Relaxed surfaces of Y3Ga (Pm-3m)

Miller indices refer to the conventional cell with roughly a = 4.8 Å. A slab's termination, or an adsorbate's site, needn't be the most stable one. Unless it was free, the lattice is the bulk crystal's, which may come from another functional.

A (110) slab (4 Ga and 12 Y atoms, net moment 7.1 μB), relaxed in r2SCAN with the first 6 atoms held:
16
Lattice="4.7499 0 0 0 6.7174 0 0 0 28.7348" pbc="T T F"
Ga 0 0 12.688
Y 0 3.359 12.688
Y 2.375 1.679 14.367
Y 2.375 5.038 14.367
Y 0 0 16.047
Ga 0 3.359 16.047
Y 2.375 2.931 7.971
Y 0 0.076 9.028
Ga 0 3.283 9.643
Y 2.375 5.024 10.841
Y 2.375 1.563 11.043
Y 2.375 4.921 17.692
Y 2.375 1.665 17.894
Ga 0 6.642 19.092
Y 0 3.435 19.706
Y 2.375 6.29 20.764

A (100) slab (3 Ga and 9 Y atoms, net moment 4.7 μB), relaxed in r2SCAN with the first 4 atoms held:
12
Lattice="4.7499 0 0 0 4.7499 0 0 0 27.1748" pbc="T T F"
Y 2.375 0 12.4
Y 0 2.375 12.4
Ga 0 0 14.775
Y 2.375 2.375 14.775
Y 2.375 0 7.688
Y 0 2.375 7.688
Ga 0 0 9.909
Y 2.375 2.375 9.982
Y 2.375 0 17.264
Y 0 2.375 17.264
Ga 0 0 19.236
Y 2.375 2.375 19.799

A (221) slab (7 Ga and 21 Y atoms, net moment 10.1 μB), relaxed in r2SCAN with the first 10 atoms held:
28
Lattice="6.7174 0 0 3.3587 10.0761 0 0 0 26.3832" pbc="T T F"
Ga 3.359 7.837 11.608
Y 6.717 7.837 11.608
Y 1.679 5.038 12.4
Y 5.038 5.038 12.4
Y 3.359 2.239 13.192
Ga 6.717 2.239 13.192
Y 5.038 9.516 13.983
Y 8.397 9.516 13.983
Y 3.359 6.717 14.775
Ga 6.717 6.717 14.775
Y 3.359 1.613 8.047
Y 3.368 9.461 8.327
Ga 6.712 8.864 8.805
Y 4.992 6.331 9.196
Y 8.445 6.338 9.197
Y 6.719 3.169 9.518
Ga 3.361 3.525 10.263
Y 1.632 0.611 10.869
Y 5.087 0.606 10.865
Y 1.632 3.867 15.514
Y 5.087 3.873 15.518
Ga 3.361 0.953 16.12
Y 6.719 1.309 16.865
Y 5.086 8.216 17.186
Y 8.35 8.224 17.188
Ga 3.354 5.691 17.578
Y 6.726 5.093 18.057
Y 3.359 2.866 18.336

A (311) slab (8 Ga and 24 Y atoms, net moment 12.3 μB), relaxed in r2SCAN with the first 16 atoms held:
32
Lattice="6.7174 0 0 3.3587 11.1396 0 0 0 25.3251" pbc="T T F"
Ga 3.359 5.063 10.514
Y 6.717 5.063 10.514
Y 5.038 10.633 10.514
Y 8.397 10.633 10.514
Y 3.359 2.025 11.946
Ga 6.717 2.025 11.946
Y 5.038 7.595 11.946
Y 8.397 7.595 11.946
Y 1.679 4.557 13.379
Y 5.038 4.557 13.379
Y 3.359 10.127 13.379
Ga 6.717 10.127 13.379
Y 1.679 1.519 14.811
Y 5.038 1.519 14.811
Ga 3.359 7.089 14.811
Y 6.717 7.089 14.811
Y 6.717 10.417 7.577
Y 5.062 5.764 7.778
Y 8.373 5.764 7.778
Ga 6.717 0.058 8.082
Y 3.359 8.324 8.819
Y 1.672 2.463 8.995
Y 5.046 2.463 8.995
Ga 6.717 7.987 9.252
Ga 6.717 4.165 16.073
Y 5.046 9.689 16.33
Y 8.389 9.689 16.33
Y 3.359 3.828 16.506
Ga 3.359 0.954 17.243
Y 5.062 6.389 17.547
Y 8.373 6.389 17.547
Y 6.717 1.735 17.748

A (310) slab (14 Ga and 42 Y atoms, net moment 12.7 μB), relaxed in r2SCAN with the first 20 atoms held:
56
Lattice="9.4998 0 0 0 15.0206 0 0 0 25.8144" pbc="T T F"
Y 2.375 3.755 11.405
Y 7.125 3.755 11.405
Y 2.375 11.265 11.405
Y 7.125 11.265 11.405
Ga 0 1.502 12.156
Ga 4.75 1.502 12.156
Y 0 9.012 12.156
Y 4.75 9.012 12.156
Y 2.375 6.759 12.907
Y 7.125 6.759 12.907
Y 2.375 14.27 12.907
Y 7.125 14.27 12.907
Y 0 4.506 13.658
Y 4.75 4.506 13.658
Ga 0 12.016 13.658
Ga 4.75 12.016 13.658
Y 2.375 2.253 14.409
Y 7.125 2.253 14.409
Y 2.375 9.763 14.409
Y 7.125 9.763 14.409
Ga 0 14.529 8.013
Y 0 7.32 8.249
Y 2.152 12.328 8.212
Y 7.348 12.328 8.212
Y 2.934 5.428 8.516
Y 6.566 5.428 8.516
Y 0 3.568 8.791
Y 4.75 2.564 9.216
Ga 0 10.363 9.364
Ga 4.75 10.885 9.378
Y 2.746 8.632 9.507
Y 6.754 8.632 9.507
Y 1.917 0.79 9.788
Y 7.583 0.79 9.788
Y 4.75 13.744 10.464
Y 0 13.33 10.673
Ga 0 5.911 10.845
Ga 4.75 6.034 10.882
Ga 0 7.484 14.933
Ga 4.75 7.607 14.969
Y 4.75 0.188 15.141
Y 0 14.796 15.35
Y 2.833 12.728 16.026
Y 6.666 12.728 16.026
Y 2.004 4.887 16.308
Y 7.496 4.887 16.308
Ga 0 2.633 16.437
Ga 4.75 3.156 16.45
Y 0 10.955 16.598
Y 4.75 9.95 17.023
Y 1.816 8.09 17.298
Y 7.684 8.09 17.298
Y 2.598 1.19 17.602
Y 6.901 1.19 17.602
Y 4.75 6.199 17.565
Ga 4.75 14.01 17.802

A (211) slab (6 Ga and 18 Y atoms, net moment 6.9 μB), relaxed in r2SCAN with the first 8 atoms held:
24
Lattice="6.7174 0 0 0 8.2271 0 0 0 25.9653" pbc="T T F"
Y 1.679 2.742 11.528
Y 5.038 2.742 11.528
Ga 0 5.485 12.498
Y 3.359 5.485 12.498
Y 1.679 0 13.467
Y 5.038 0 13.467
Y 0 2.742 14.437
Ga 3.359 2.742 14.437
Y 1.715 0.256 7.915
Y 5.002 0.256 7.915
Y 3.359 2.971 8.358
Ga 0 2.666 8.883
Y 1.646 5.535 9.598
Y 5.071 5.535 9.598
Ga 3.359 0.014 10.587
Y 0 8.143 10.661
Y 1.663 5.486 15.382
Y 5.055 5.486 15.382
Ga 0 0.106 16.217
Y 3.359 8.161 16.603
Y 1.682 2.811 17.388
Y 5.036 2.811 17.388
Ga 3.359 5.347 17.829
Y 0 6.094 18.218

A (211) slab (12 Ga and 36 Y atoms, net moment 14 μB), relaxed in r2SCAN with the first 20 atoms held:
48
Lattice="6.7174 0 0 0 16.4542 0 0 0 26.9349" pbc="T T F"
Y 1.679 2.742 11.528
Y 5.038 2.742 11.528
Y 1.679 10.969 11.528
Y 5.038 10.969 11.528
Ga 0 5.485 12.498
Y 3.359 5.485 12.498
Ga 0 13.712 12.498
Y 3.359 13.712 12.498
Y 1.679 0 13.467
Y 5.038 0 13.467
Y 1.679 8.227 13.467
Y 5.038 8.227 13.467
Y 0 2.742 14.437
Ga 3.359 2.742 14.437
Y 0 10.969 14.437
Ga 3.359 10.969 14.437
Y 1.679 5.485 15.407
Y 5.038 5.485 15.407
Y 1.679 13.712 15.407
Y 5.038 13.712 15.407
Y 1.668 0.203 7.822
Y 5.049 0.203 7.822
Y 3.359 2.848 8.551
Y 3.359 10.265 8.681
Ga 0 2.636 8.891
Ga 0 11.053 9.046
Y 1.679 13.573 9.461
Y 5.039 13.573 9.461
Y 1.645 5.555 9.653
Y 5.072 5.555 9.653
Y 0 8.342 10.308
Ga 3.359 0.015 10.548
Y 0 16.312 10.643
Ga 3.359 8.12 10.748
Ga 0 0.107 16.187
Y 3.359 8.37 16.292
Ga 0 8.212 16.387
Y 3.359 16.339 16.627
Y 1.713 2.672 17.282
Y 5.004 2.672 17.282
Y 1.68 11.108 17.474
Y 5.038 11.108 17.474
Ga 3.359 13.628 17.889
Ga 3.359 5.591 18.044
Y 0 14.416 18.254
Y 0 5.379 18.384
Y 1.69 8.024 19.113
Y 5.027 8.024 19.113
